Relaxed structures from a DFT study of an O vacancy in amorphous In-Zn oxide (In:Zn = 1:2)

They can include metastable forms and reference structures, such as a clean host or a free molecule. Learned potentials proposed many of the starting structures, and made any amorphous part.

A periodic cell (In24O83Zn48), relaxed in r2SCAN:
155
Lattice="12.4378 0 0 0 12.4378 0 0 0 12.4378" pbc="T T T"
In 11.472 8.339 0.141
O 12.34 2.046 0.189
Zn 4.368 7.706 0.182
In 12.354 12.279 0.203
O 2.001 0.263 0.34
In 2.132 2.402 0.299
O 4.737 11.574 0.402
O 10.226 12.092 0.486
Zn 8.685 1.336 0.916
O 7.62 9.811 0.995
Zn 10.298 5.418 1.141
Zn 6.425 11.322 1.315
O 8.46 4.682 1.421
O 3.773 3.092 1.511
Zn 5.87 3.163 1.536
O 9.922 7.433 1.49
Zn 3.145 11.672 1.535
O 1.616 5.9 1.596
Zn 1.653 7.899 1.592
Zn 7.06 6.036 1.66
Zn 11.745 2.466 2.001
In 3.687 5.369 1.965
O 4.242 7.518 2.141
O 12.332 8.497 2.067
O 7.421 2.218 2.263
O 2.215 10.089 2.268
O 10.058 1.604 2.42
O 11.189 4.346 2.435
O 5.686 4.913 2.399
O 12.286 11.999 2.375
Zn 10.308 12.067 2.501
O 1.21 2.6 2.624
In 8.611 8.864 2.566
Zn 0.369 10.21 2.932
In 9.073 3.471 3.062
O 7.268 7.368 3.075
O 6.173 11.954 3.119
O 3.15 0.398 3.242
Zn 11.153 7.396 3.183
Zn 3.262 8.867 3.226
Zn 1.168 0.623 3.31
In 0.74 4.819 3.28
O 9.239 10.745 3.384
In 3.266 2.582 3.605
Zn 6.529 1.372 3.741
Zn 5.561 7.842 3.77
O 2.866 4.748 3.863
Zn 4.515 11.631 4.06
O 5.295 2.763 4.314
Zn 6.021 4.654 4.347
O 9.678 7.926 4.3
O 4.767 9.592 4.263
O 12.333 6.484 4.355
Zn 7.416 11.226 4.422
O 8.024 4.791 4.476
O 12.003 9.781 4.701
O 9.966 2.727 4.932
Zn 8.207 6.759 4.864
O 2.587 7.956 4.858
Zn 9.405 0.938 5.11
O 5.295 6.39 5.09
O 7.523 0.606 5.248
O 0.63 0.725 5.162
O 0.334 4.003 5.245
Zn 3.333 6.143 5.219
Zn 0.695 8.24 5.192
In 9.916 9.78 5.315
Zn 11.855 2.25 5.364
O 7.728 9.626 5.353
O 2.971 2.28 5.795
Zn 12.356 11.448 5.796
O 10.289 11.885 5.86
Zn 8.529 3.803 6.033
O 4.274 11.8 5.97
Zn 2.487 0.298 6.095
In 3.622 9.561 6.061
O 1.809 10.723 6.131
Zn 4.867 2.683 6.25
In 11.743 5.597 6.282
In 1.72 3.656 6.827
O 6.107 4.161 6.802
O 7.754 7.044 6.813
Zn 5.991 6.123 6.936
O 0.078 7.485 6.878
O 3.025 5.38 6.982
O 9.944 4.856 7.067
Zn 7.244 0.844 7.2
O 12.012 2.37 7.315
In 7.257 9.147 7.279
O 8.366 2.484 7.441
O 9.906 9.518 7.481
O 2.616 8.603 7.73
O 5.151 9.694 7.701
O 5.318 1.503 7.768
O 7.75 11.512 7.847
O 12.155 11.595 7.87
O 0.537 5.074 8.021
Zn 1.642 6.769 7.961
In 9.94 11.69 7.966
In 4.718 11.871 8.041
Zn 11.44 8.401 8.134
Zn 8.804 6.061 8.223
In 1.565 10.441 8.241
In 10.29 3.072 8.273
O 2.599 12.377 8.29
In 0.426 1.001 8.628
O 1.899 2.605 8.692
In 6.683 3.31 8.677
Zn 3.957 5.405 8.726
O 5.432 6.788 8.733
O 10.322 1.091 9.138
O 10.211 7.126 9.078
Zn 3.705 2.169 9.184
In 4.03 8.367 9.216
O 7.488 8.908 9.404
O 0.216 9.303 9.421
O 4.737 3.841 9.515
O 8.022 4.715 9.5
Zn 9.426 8.857 9.615
Zn 7.258 10.887 9.61
Zn 0.873 4.004 9.662
O 2.681 6.612 9.683
O 7.099 1.59 9.839
O 11.338 3.911 9.953
O 9.65 10.934 10.022
O 5.547 11.624 10.015
O 2.853 10.348 10.235
Zn 11.672 10.841 10.212
Zn 11.091 5.9 10.315
Zn 6.531 7.358 10.332
Zn 8.866 1.26 10.357
O 0.471 12.432 10.469
Zn 2.483 12.29 10.804
O 3.732 1.4 10.969
O 5.077 8.572 11.059
Zn 1.433 9.257 11.086
Zn 4.593 10.443 11.311
In 5.781 0.97 11.362
O 1.808 3.991 11.362
Zn 4.724 4.259 11.4
Zn 11.09 2.882 11.519
O 12.38 6.828 11.46
In 8.05 4.332 11.645
O 9.665 8.812 11.594
O 9.802 5.593 11.736
In 1.914 6.075 11.669
O 9.232 2.515 11.831
O 6.193 3.17 12.038
O 7.045 6.396 12.001
O 12.353 10.187 12.022
In 8.9 10.784 12.078
Zn 8.747 7.249 12.167
O 3.997 5.735 12.302
O 2.399 8.107 12.277
O 7.477 0.051 12.354

A periodic cell (In24O83Zn48), relaxed in HSE06:
155
Lattice="12.4378 0 0 0 12.4378 0 0 0 12.4378" pbc="T T T"
In 11.478 8.35 0.132
O 12.294 2.054 0.201
Zn 4.342 7.686 0.162
In 12.35 12.293 0.2
O 1.987 0.324 0.357
In 2.044 2.455 0.394
O 4.724 11.515 0.411
O 10.231 12.095 0.474
Zn 8.656 1.357 0.904
O 7.654 9.84 1.004
Zn 10.278 5.436 1.172
Zn 6.419 11.327 1.31
O 8.453 4.681 1.437
O 3.745 3.104 1.524
Zn 5.862 3.176 1.533
O 9.929 7.449 1.494
Zn 3.135 11.687 1.522
O 1.605 5.877 1.606
Zn 1.652 7.87 1.583
Zn 7.053 6.039 1.665
Zn 11.705 2.475 2.009
In 3.67 5.365 1.965
O 12.339 8.491 2.049
O 4.201 7.515 2.136
O 7.405 2.229 2.272
O 2.214 10.097 2.27
O 10.022 1.602 2.415
O 5.668 4.924 2.395
O 12.284 12 2.362
O 11.182 4.349 2.453
Zn 10.304 12.064 2.481
O 1.193 2.601 2.616
In 8.616 8.873 2.566
Zn 0.366 10.206 2.915
In 9.061 3.462 3.064
O 7.265 7.39 3.067
O 6.179 11.95 3.129
O 3.155 0.41 3.242
Zn 11.168 7.434 3.206
Zn 3.261 8.889 3.235
Zn 1.174 0.614 3.299
In 0.727 4.826 3.293
O 9.24 10.745 3.392
In 3.265 2.588 3.612
Zn 6.531 1.369 3.749
Zn 5.541 7.825 3.75
O 2.851 4.743 3.856
Zn 4.518 11.626 4.062
O 5.287 2.761 4.311
Zn 6.025 4.644 4.337
O 9.669 7.945 4.292
O 4.767 9.581 4.275
O 12.324 6.477 4.371
Zn 7.431 11.243 4.441
O 8.031 4.78 4.478
O 11.993 9.769 4.687
Zn 8.207 6.763 4.846
O 9.988 2.71 4.923
O 2.589 7.957 4.862
Zn 9.395 0.934 5.14
O 5.294 6.378 5.076
O 0.641 0.702 5.152
Zn 3.333 6.139 5.21
Zn 0.704 8.254 5.221
O 7.517 0.625 5.271
O 0.351 4.002 5.257
In 9.914 9.786 5.321
Zn 11.885 2.245 5.375
O 7.742 9.646 5.382
O 2.965 2.286 5.785
Zn 12.356 11.433 5.803
O 10.3 11.883 5.869
Zn 8.598 3.811 6.025
O 4.247 11.771 5.969
Zn 2.479 0.284 6.083
In 3.619 9.554 6.062
O 1.789 10.667 6.136
Zn 4.867 2.667 6.248
In 11.775 5.59 6.296
In 1.74 3.656 6.832
O 6.069 4.156 6.824
O 7.758 7.035 6.8
Zn 5.997 6.115 6.916
O 0.096 7.468 6.894
O 3.023 5.38 6.976
O 9.987 4.852 7.081
Zn 7.253 0.876 7.246
O 12.045 2.339 7.325
In 7.242 9.12 7.27
O 8.38 2.532 7.459
O 9.943 9.521 7.475
O 2.636 8.606 7.745
O 5.156 9.689 7.687
O 5.301 1.47 7.755
O 7.786 11.538 7.847
O 12.163 11.591 7.887
O 0.555 5.052 8.02
Zn 1.657 6.754 7.969
In 9.953 11.681 7.97
In 4.699 11.859 8.033
Zn 11.456 8.398 8.139
Zn 8.827 6.066 8.22
In 1.571 10.428 8.242
O 2.578 12.364 8.239
In 10.332 3.043 8.258
In 0.491 0.976 8.612
O 1.926 2.601 8.687
In 6.693 3.365 8.681
Zn 3.963 5.398 8.718
O 5.427 6.786 8.711
O 10.298 1.085 9.124
O 10.22 7.134 9.088
Zn 3.742 2.161 9.163
In 4.046 8.346 9.203
O 7.491 8.889 9.377
O 0.23 9.309 9.424
O 4.74 3.845 9.52
O 7.954 4.801 9.529
Zn 9.425 8.862 9.618
Zn 7.269 10.87 9.574
Zn 0.875 3.969 9.665
O 2.688 6.599 9.687
O 7.091 1.628 9.8
O 11.335 3.904 9.941
O 9.658 10.925 10.025
O 5.565 11.611 9.984
O 2.848 10.388 10.242
Zn 11.692 10.857 10.204
Zn 8.849 1.274 10.34
Zn 11.081 5.898 10.332
Zn 6.53 7.332 10.321
O 0.478 0.022 10.475
Zn 2.487 12.319 10.844
O 3.791 1.359 10.921
O 5.064 8.556 11.038
Zn 1.449 9.287 11.094
In 5.807 0.968 11.312
Zn 4.605 10.44 11.281
O 1.78 3.984 11.391
Zn 4.694 4.222 11.411
Zn 11.058 2.883 11.506
O 12.373 6.818 11.484
O 9.674 8.819 11.6
In 8.035 4.353 11.654
In 1.904 6.068 11.659
O 9.201 2.529 11.813
O 9.8 5.573 11.753
O 6.197 3.176 12.04
O 7.056 6.416 12.017
O 12.357 10.2 12.024
In 8.915 10.79 12.075
Zn 8.769 7.248 12.175
O 7.469 0.056 12.327
O 3.974 5.715 12.306
O 2.382 8.09 12.265

A periodic cell (In24O83Zn48), relaxed in r2SCAN:
155
Lattice="12.4378 0 0 0 12.4378 0 0 0 12.4378" pbc="T T T"
O 12.362 2.043 0.142
Zn 4.374 7.616 0.091
In 2.172 2.378 0.243
In 11.474 8.337 0.224
In 12.325 12.278 0.191
O 2.008 0.233 0.272
O 10.169 12.13 0.474
Zn 8.648 1.346 0.933
O 4.533 10.758 0.887
O 7.592 9.83 1.023
Zn 10.282 5.451 1.185
Zn 6.363 11.333 1.349
O 8.451 4.683 1.417
O 3.787 3.047 1.511
Zn 5.864 3.149 1.504
O 9.874 7.443 1.529
O 1.629 5.944 1.643
Zn 2.89 11.681 1.627
Zn 7.077 6.04 1.708
Zn 1.804 7.994 1.801
Zn 11.752 2.514 1.938
In 3.671 5.353 1.98
O 4.261 7.52 2.068
O 12.339 8.454 2.123
O 7.392 2.232 2.301
O 10.072 1.656 2.354
O 11.203 4.369 2.435
O 5.673 4.906 2.361
Zn 4.046 9.454 2.353
O 2.177 9.967 2.394
O 12.277 11.959 2.358
Zn 10.292 12.13 2.52
O 1.202 2.591 2.599
In 8.546 8.884 2.611
Zn 0.338 10.177 3.012
In 9.069 3.467 3.069
O 7.175 7.399 3.102
O 6.139 12.036 3.127
Zn 11.124 7.413 3.233
O 3.068 0.364 3.293
Zn 1.053 0.681 3.338
In 0.738 4.832 3.29
O 9.232 10.781 3.381
In 3.247 2.553 3.608
Zn 6.491 1.447 3.821
Zn 5.397 7.753 3.821
O 2.853 4.705 3.864
Zn 4.531 11.674 4.112
O 4.75 9.596 4.177
Zn 6.028 4.652 4.3
O 9.633 7.96 4.308
O 5.239 2.822 4.399
O 8.017 4.836 4.425
O 12.304 6.472 4.387
Zn 7.415 11.284 4.407
O 11.982 9.763 4.783
O 9.896 2.763 4.922
Zn 8.162 6.785 4.86
O 5.275 6.316 5.127
O 2.58 7.76 5.084
O 0.481 0.731 5.162
O 0.32 3.973 5.23
Zn 0.711 8.186 5.219
O 7.392 0.595 5.327
O 7.701 9.671 5.334
In 9.877 9.827 5.312
Zn 11.741 2.266 5.367
Zn 3.312 5.987 5.353
Zn 9.237 1.092 5.505
O 2.898 2.132 5.751
In 3.517 9.489 5.941
Zn 12.283 11.463 5.85
O 10.186 11.93 5.939
Zn 2.464 0.236 6.003
O 4.247 11.71 5.996
Zn 8.411 3.867 6.059
O 1.771 10.781 6.17
Zn 4.705 2.968 6.346
In 11.773 5.567 6.295
In 1.66 3.484 6.815
O 6.39 4.171 6.8
O 7.747 7.083 6.819
O 3.466 4.688 6.879
O 12.406 7.5 6.922
O 9.934 4.887 7.037
Zn 6.015 6.109 6.954
Zn 7.089 0.804 7.277
O 8.447 2.324 7.33
O 11.938 2.466 7.33
In 7.263 9.193 7.273
O 9.796 9.535 7.481
O 5.13 9.654 7.694
O 5.22 1.55 7.79
O 2.563 8.646 7.77
O 0.747 5.123 7.935
O 7.638 11.471 7.941
O 12.107 11.599 7.901
In 9.856 11.679 8.02
Zn 11.326 8.468 8.123
In 4.692 11.816 8.055
Zn 8.817 6.089 8.185
Zn 1.438 6.996 8.167
In 10.182 3.161 8.329
In 1.545 10.48 8.286
O 2.665 12.324 8.492
In 0.197 1.047 8.701
O 1.819 2.516 8.74
In 6.71 3.272 8.67
Zn 3.867 5.347 8.697
O 5.388 6.713 8.728
O 10.164 7.149 9.114
O 10.369 1.131 9.161
Zn 3.668 2.13 9.166
In 4.038 8.361 9.179
O 8.26 4.511 9.429
O 7.462 8.879 9.414
O 0.199 9.263 9.41
O 4.767 3.805 9.508
Zn 0.921 4.052 9.628
O 7.186 1.509 9.738
O 2.654 6.58 9.673
Zn 9.383 8.861 9.695
Zn 7.107 10.801 9.692
O 11.386 3.978 9.937
O 9.661 10.938 10.052
Zn 11.66 10.781 10.243
O 5.447 11.614 10.159
Zn 11.083 5.947 10.342
Zn 6.513 7.332 10.303
O 2.825 10.277 10.303
Zn 8.931 1.232 10.399
O 0.425 12.394 10.479
Zn 2.472 12.287 10.681
O 3.746 1.437 11.025
O 5.077 8.538 11.014
Zn 1.409 9.206 11.14
In 5.831 1.089 11.255
O 1.785 4.013 11.367
Zn 4.735 4.264 11.367
O 12.38 6.887 11.45
Zn 4.484 10.384 11.427
Zn 11.115 2.928 11.497
In 8.097 4.342 11.639
O 9.662 8.828 11.654
O 9.254 2.51 11.835
O 9.822 5.611 11.767
In 1.87 6.079 11.761
O 7.062 6.356 11.938
O 6.239 3.186 11.992
O 12.338 10.171 12.054
In 8.851 10.795 12.1
Zn 8.73 7.262 12.203
O 3.974 5.679 12.305
O 2.392 8.083 12.349
O 7.318 0.075 12.431

A periodic cell (In24O83Zn48), relaxed in HSE06:
155
Lattice="12.4378 0 0 0 12.4378 0 0 0 12.4378" pbc="T T T"
Zn 4.362 7.575 0.05
O 12.276 2.058 0.164
In 11.491 8.344 0.208
In 12.308 12.294 0.187
O 1.973 0.323 0.311
In 2.034 2.451 0.389
O 10.169 12.129 0.463
Zn 8.609 1.378 0.921
O 4.55 10.771 0.854
O 7.625 9.858 1.036
Zn 10.25 5.463 1.223
Zn 6.373 11.345 1.363
O 3.744 3.07 1.534
Zn 5.842 3.163 1.522
O 8.431 4.687 1.452
O 9.892 7.457 1.537
Zn 2.918 11.705 1.579
O 1.618 5.935 1.651
Zn 7.04 6.058 1.707
Zn 1.816 7.992 1.776
Zn 11.688 2.511 1.967
In 3.651 5.351 1.98
O 4.242 7.521 2.041
O 12.357 8.453 2.096
O 7.37 2.249 2.325
Zn 4.05 9.459 2.315
O 2.189 9.992 2.345
O 12.27 11.963 2.344
O 10.014 1.641 2.379
O 5.645 4.92 2.376
O 11.186 4.368 2.463
Zn 10.283 12.104 2.488
O 1.172 2.589 2.582
In 8.551 8.886 2.608
Zn 0.352 10.177 2.977
In 9.045 3.465 3.093
O 7.175 7.415 3.106
O 3.084 0.389 3.25
Zn 11.149 7.46 3.25
O 6.135 12.03 3.157
Zn 1.084 0.649 3.327
In 0.719 4.852 3.302
O 9.222 10.778 3.393
In 3.238 2.561 3.63
Zn 6.485 1.439 3.84
Zn 5.38 7.748 3.801
O 2.827 4.702 3.857
O 4.73 9.59 4.149
Zn 4.494 11.673 4.1
Zn 6.027 4.643 4.306
O 9.627 7.97 4.296
O 5.225 2.815 4.397
O 12.297 6.475 4.405
Zn 7.398 11.288 4.444
O 8.023 4.817 4.452
O 11.978 9.74 4.744
Zn 8.161 6.787 4.846
O 9.913 2.732 4.943
O 0.507 0.697 5.143
O 5.274 6.316 5.114
O 2.593 7.757 5.107
O 0.328 3.983 5.24
Zn 0.728 8.199 5.247
O 7.429 0.627 5.349
Zn 11.794 2.255 5.339
Zn 3.317 5.977 5.345
In 9.881 9.82 5.304
Zn 9.292 1.007 5.354
O 7.713 9.681 5.361
O 2.887 2.129 5.75
Zn 12.307 11.428 5.836
In 3.527 9.482 5.929
O 10.226 11.904 5.929
O 4.226 11.672 5.986
Zn 2.458 0.219 6.102
Zn 8.429 3.864 6.086
O 1.757 10.698 6.157
In 11.796 5.575 6.31
Zn 4.71 2.938 6.352
In 1.674 3.484 6.825
O 6.36 4.156 6.798
O 7.756 7.07 6.806
O 3.452 4.691 6.876
Zn 6.027 6.096 6.932
O 12.433 7.489 6.942
O 9.973 4.88 7.078
Zn 7.155 0.868 7.325
O 12.036 2.397 7.302
In 7.28 9.165 7.271
O 8.441 2.446 7.452
O 9.827 9.526 7.458
O 5.157 9.647 7.671
O 5.221 1.504 7.77
O 2.601 8.639 7.793
O 0.742 5.098 7.944
O 7.698 11.507 7.935
O 12.129 11.569 7.906
In 9.89 11.654 8.009
In 4.692 11.809 8.034
Zn 11.343 8.467 8.131
In 10.312 3.095 8.238
Zn 8.82 6.097 8.211
Zn 1.447 6.984 8.194
In 1.568 10.451 8.278
O 2.619 12.327 8.328
In 0.293 0.991 8.678
In 6.712 3.364 8.702
Zn 3.865 5.328 8.695
O 5.389 6.689 8.706
O 1.841 2.515 8.753
O 10.397 1.111 9.126
Zn 3.698 2.104 9.146
O 10.18 7.161 9.123
In 4.095 8.325 9.134
O 7.469 8.849 9.393
O 0.234 9.258 9.416
O 4.745 3.791 9.513
O 7.991 4.785 9.538
Zn 0.911 4.016 9.646
O 7.172 1.575 9.727
O 2.656 6.554 9.68
Zn 9.383 8.858 9.713
Zn 7.148 10.794 9.652
O 11.356 3.961 9.907
O 9.694 10.915 10.041
O 5.48 11.598 10.101
Zn 11.692 10.784 10.234
Zn 8.934 1.285 10.329
Zn 6.528 7.271 10.292
O 2.82 10.387 10.324
Zn 11.052 5.935 10.359
O 0.443 12.414 10.49
Zn 2.472 12.331 10.763
O 3.801 1.377 10.973
O 5.064 8.513 10.975
Zn 1.45 9.263 11.149
In 5.852 1.072 11.227
O 1.737 4.002 11.414
Zn 4.655 4.176 11.388
Zn 4.528 10.378 11.382
Zn 11.057 2.95 11.49
O 12.357 6.85 11.48
In 8.038 4.378 11.678
O 9.676 8.836 11.67
O 9.197 2.534 11.807
O 9.803 5.581 11.79
In 1.853 6.075 11.754
O 6.21 3.18 12.018
O 7.052 6.416 12.02
O 12.351 10.184 12.056
In 8.857 10.806 12.086
Zn 8.754 7.267 12.224
O 3.942 5.645 12.305
O 2.384 8.069 12.321
O 7.304 0.086 12.433

A periodic cell (In24O83Zn48), relaxed in r2SCAN:
155
Lattice="12.4378 0 0 0 12.4378 0 0 0 12.4378" pbc="T T T"
Zn 4.562 7.472 0.026
In 12.428 12.234 0.046
O 2.108 0.158 0.139
In 2.249 2.302 0.102
In 11.451 8.347 0.233
O 10.316 12.225 0.389
O 6.592 0.855 0.702
O 4.579 10.72 0.912
Zn 8.458 1.597 1.005
O 7.637 10.147 1.132
Zn 10.257 5.509 1.159
Zn 5.892 2.932 1.432
O 3.772 2.965 1.469
O 8.483 4.734 1.48
O 9.843 7.541 1.531
O 1.651 5.902 1.613
Zn 2.835 11.581 1.555
Zn 6.317 11.561 1.551
Zn 11.747 2.552 1.725
Zn 1.832 7.946 1.741
Zn 7.027 6.032 1.753
In 3.691 5.257 1.938
O 4.343 7.429 2.007
O 12.371 8.397 2.103
Zn 4.088 9.354 2.249
O 12.426 11.895 2.159
O 10.073 1.736 2.256
O 5.676 4.792 2.326
O 11.197 4.386 2.375
O 2.213 9.881 2.378
Zn 10.456 12.255 2.458
O 7.421 2.43 2.609
O 1.143 2.583 2.569
In 8.494 9.037 2.66
Zn 0.329 10.151 2.924
O 7.19 7.465 3.09
O 2.953 0.314 3.209
In 9.141 3.516 3.165
In 0.728 4.769 3.239
Zn 11.092 7.402 3.19
Zn 0.978 0.699 3.302
O 9.711 10.68 3.26
O 6.073 12.082 3.404
In 3.224 2.479 3.562
O 2.823 4.621 3.817
Zn 5.372 7.673 3.764
Zn 6.552 1.465 4.004
Zn 4.297 11.587 3.989
O 4.733 9.529 4.111
Zn 6.068 4.552 4.235
O 12.289 6.433 4.321
O 9.629 7.959 4.298
O 5.149 2.798 4.466
O 8.039 4.883 4.481
O 12.179 0.528 4.736
Zn 8.156 6.808 4.818
O 12.136 9.737 4.78
O 2.62 7.641 5.029
O 9.73 2.68 5.055
O 5.274 6.239 5.061
Zn 0.765 8.089 5.136
O 0.236 3.918 5.185
In 9.966 9.834 5.155
Zn 6.706 11.436 5.194
Zn 11.615 2.241 5.293
Zn 3.325 5.86 5.295
O 7.748 9.86 5.321
O 7.334 0.81 5.682
O 2.692 1.971 5.652
Zn 0.234 11.419 5.702
In 3.615 9.318 5.906
O 4.683 11.629 5.921
Zn 9.195 1.104 6.059
Zn 8.404 3.925 6.139
O 2.08 10.855 6.082
In 11.784 5.564 6.242
Zn 2.952 0.211 6.291
Zn 4.73 2.962 6.382
In 1.599 3.389 6.771
O 6.405 4.197 6.823
O 3.429 4.556 6.812
O 7.73 7.135 6.765
Zn 6 6.14 6.88
O 12.411 7.479 6.853
O 9.967 4.973 7.106
In 7.282 9.205 7.245
O 9.889 9.607 7.221
O 11.986 2.363 7.258
O 8.531 2.607 7.63
O 5.11 9.44 7.574
Zn 7.055 1.033 7.66
O 5.047 1.509 7.726
O 2.565 8.588 7.693
O 12.261 11.622 7.663
In 9.979 11.705 7.783
O 0.752 5.071 7.873
O 7.117 11.422 7.942
Zn 11.335 8.532 7.999
In 4.934 11.633 8.058
Zn 8.835 6.247 8.168
Zn 1.372 7.009 8.164
In 1.654 10.451 8.231
In 10.405 3.236 8.331
O 2.876 12.209 8.368
Zn 3.759 5.326 8.61
O 5.297 6.649 8.628
In 0.213 1.002 8.713
O 1.807 2.451 8.729
In 6.693 3.628 8.808
Zn 3.705 2.078 9.088
O 10.222 7.265 9.077
In 4.025 8.301 9.161
O 0.3 9.18 9.265
O 7.505 8.843 9.364
O 4.666 3.834 9.45
O 10.639 1.476 9.608
O 7.081 1.738 9.619
Zn 0.947 4.047 9.612
O 7.762 5.256 9.618
O 2.589 6.558 9.64
Zn 9.421 8.931 9.692
O 9.969 10.837 9.712
Zn 7.1 10.751 9.816
O 11.418 4.131 9.98
Zn 6.593 7.091 10.154
O 2.876 10.137 10.229
Zn 11.8 10.672 10.153
O 5.292 11.556 10.215
O 0.625 12.22 10.335
Zn 8.851 1.157 10.368
Zn 11.066 6.041 10.365
Zn 2.685 12.199 10.599
O 5.165 8.438 10.93
O 3.789 1.47 10.969
O 7.85 12.051 11.007
Zn 1.448 9.076 11.079
In 5.901 1.003 11.208
Zn 11.034 2.661 11.282
O 1.881 4.001 11.304
Zn 4.625 4.164 11.328
O 12.416 6.949 11.448
Zn 4.515 10.234 11.478
In 8.043 4.475 11.748
O 9.636 8.907 11.659
O 9.126 2.587 11.801
O 9.746 5.789 11.761
In 1.89 6.06 11.761
O 6.244 3.333 11.931
O 12.398 10.091 11.975
O 6.964 6.516 12.141
In 9.019 10.845 12.161
O 3.962 5.618 12.281
Zn 8.631 7.401 12.277
O 2.499 8.046 12.322
O 12.434 2.003 12.422

A periodic cell (In24O83Zn48), relaxed in HSE06:
155
Lattice="12.4378 0 0 0 12.4378 0 0 0 12.4378" pbc="T T T"
O 12.431 2.006 0.001
Zn 4.501 7.472 0.019
O 2.105 0.179 0.143
In 2.246 2.307 0.087
In 12.436 12.239 0.056
In 11.458 8.355 0.22
O 10.341 12.188 0.389
O 6.594 0.845 0.682
O 4.582 10.717 0.916
Zn 8.437 1.623 0.999
O 7.658 10.154 1.134
Zn 10.244 5.504 1.173
Zn 5.879 2.957 1.434
O 3.74 2.97 1.47
O 8.475 4.728 1.484
O 9.855 7.542 1.518
O 1.637 5.887 1.615
Zn 2.845 11.595 1.552
Zn 6.318 11.559 1.554
Zn 11.737 2.548 1.741
Zn 7.017 6.032 1.736
Zn 1.823 7.937 1.732
In 3.668 5.255 1.934
O 4.309 7.433 2.007
O 12.365 8.399 2.085
O 10.05 1.727 2.249
O 12.43 11.901 2.163
O 5.65 4.811 2.316
Zn 4.076 9.361 2.261
O 11.189 4.381 2.387
O 2.209 9.883 2.354
Zn 10.455 12.24 2.45
O 7.402 2.44 2.608
O 1.12 2.588 2.618
In 8.513 9.021 2.631
Zn 0.335 10.148 2.915
O 7.186 7.478 3.07
O 2.961 0.32 3.211
In 9.131 3.504 3.165
In 0.718 4.761 3.247
Zn 11.106 7.413 3.196
Zn 0.98 0.694 3.32
O 9.691 10.668 3.27
O 6.079 12.072 3.412
In 3.206 2.486 3.566
O 2.814 4.625 3.807
Zn 5.366 7.671 3.752
Zn 6.539 1.462 4
Zn 4.304 11.595 4.005
O 4.711 9.522 4.125
Zn 6.065 4.551 4.216
O 12.282 6.42 4.328
O 9.617 7.958 4.273
O 5.133 2.8 4.455
O 8.036 4.874 4.479
O 12.183 0.519 4.753
Zn 8.146 6.806 4.804
O 12.133 9.728 4.769
O 9.74 2.679 5.046
O 5.281 6.238 5.055
O 2.618 7.64 5.072
Zn 0.759 8.077 5.15
In 9.953 9.814 5.146
O 0.249 3.924 5.201
Zn 6.716 11.445 5.21
Zn 11.63 2.242 5.299
Zn 3.335 5.854 5.286
O 7.751 9.866 5.371
O 2.675 1.968 5.646
O 7.339 0.824 5.676
Zn 0.234 11.401 5.708
In 3.603 9.32 5.915
O 4.681 11.632 5.935
Zn 9.198 1.103 6.054
Zn 8.419 3.918 6.137
O 2.085 10.851 6.095
Zn 2.963 0.218 6.311
In 11.8 5.55 6.252
Zn 4.739 2.969 6.378
In 1.611 3.384 6.773
O 6.416 4.188 6.836
O 3.433 4.551 6.813
O 7.73 7.138 6.761
Zn 6.014 6.127 6.873
O 12.418 7.452 6.863
O 9.985 4.97 7.106
O 9.954 9.616 7.195
O 11.987 2.368 7.268
In 7.242 9.192 7.251
O 8.539 2.608 7.642
O 5.094 9.438 7.575
Zn 7.04 1.037 7.65
O 5.036 1.511 7.723
O 2.569 8.601 7.715
O 12.286 11.635 7.675
In 10.015 11.688 7.763
O 0.772 5.06 7.867
O 7.082 11.432 7.926
Zn 11.358 8.525 8.005
In 4.928 11.625 8.066
Zn 8.848 6.248 8.161
Zn 1.392 6.999 8.158
In 1.663 10.457 8.237
In 10.408 3.232 8.325
O 2.888 12.194 8.374
Zn 3.776 5.323 8.609
O 5.299 6.658 8.619
In 0.203 1.008 8.716
O 1.806 2.439 8.722
In 6.705 3.629 8.811
Zn 3.713 2.09 9.096
O 10.222 7.273 9.08
In 4.024 8.292 9.16
O 7.502 8.855 9.35
O 0.312 9.202 9.268
O 4.686 3.841 9.459
O 10.647 1.488 9.608
O 7.069 1.746 9.625
Zn 0.938 4.033 9.601
O 7.769 5.243 9.614
O 2.597 6.551 9.639
Zn 9.415 8.938 9.687
O 9.981 10.831 9.681
Zn 7.121 10.78 9.791
O 11.412 4.129 9.964
Zn 6.584 7.096 10.157
O 2.884 10.157 10.246
Zn 11.806 10.687 10.156
O 5.308 11.562 10.219
O 0.617 12.246 10.345
Zn 8.85 1.173 10.361
Zn 11.056 6.036 10.367
Zn 2.673 12.21 10.597
O 5.144 8.427 10.927
O 3.798 1.472 10.972
O 7.88 12.049 11
Zn 1.456 9.097 11.077
In 5.902 1 11.203
Zn 11.039 2.66 11.276
O 1.852 3.998 11.307
Zn 4.651 4.177 11.334
O 12.402 6.935 11.463
Zn 4.534 10.237 11.473
In 8.05 4.478 11.747
O 9.644 8.92 11.658
O 9.127 2.597 11.796
O 9.749 5.767 11.766
In 1.869 6.046 11.761
O 6.259 3.348 11.945
O 12.403 10.096 11.975
O 6.987 6.515 12.124
In 9.021 10.847 12.164
O 3.937 5.607 12.284
Zn 8.661 7.39 12.262
O 2.472 8.024 12.309
